Relaxed structures from a DFT study of a free-standing (110) film of 4 cation layers cut from monoclinic (P21/c) HfO2; bare

They can include metastable forms, forms that only their symmetry keeps from distorting, and reference structures, such as a clean host or a free molecule. Many lattices were held, and may come from another functional. Learned potentials proposed many of the starting structures, and made any amorphous part.

A film (8 Hf and 16 O atoms), relaxed in r2SCAN+rVV10:
24
Lattice="5.2489 0 0 -0.8223 7.2154 0 0 0 19.7" pbc="T T F"
O 0.509 2.018 7.045
O 3.271 2.083 7.006
O 2.174 6.325 7.116
O -0.509 5.747 7.318
Hf 4.574 3.687 7.408
Hf 4.505 0.37 7.522
Hf 1.955 2.175 8.578
O 0.939 3.971 8.568
Hf 1.112 6.022 8.718
O 3.539 3.597 9.028
O 0.707 0.477 9.065
O 3.329 0.529 9.205
O 2.231 5.542 10.494
O -0.396 5.595 10.634
O 2.021 2.474 10.672
Hf 4.448 0.05 10.982
O 4.621 2.102 11.131
Hf 3.604 3.896 11.122
Hf 1.054 5.702 12.177
Hf 0.986 2.385 12.291
O 0.819 0.324 12.382
O 2.563 6.963 12.584
O 2.289 3.989 12.694
O -0.198 4.054 12.655
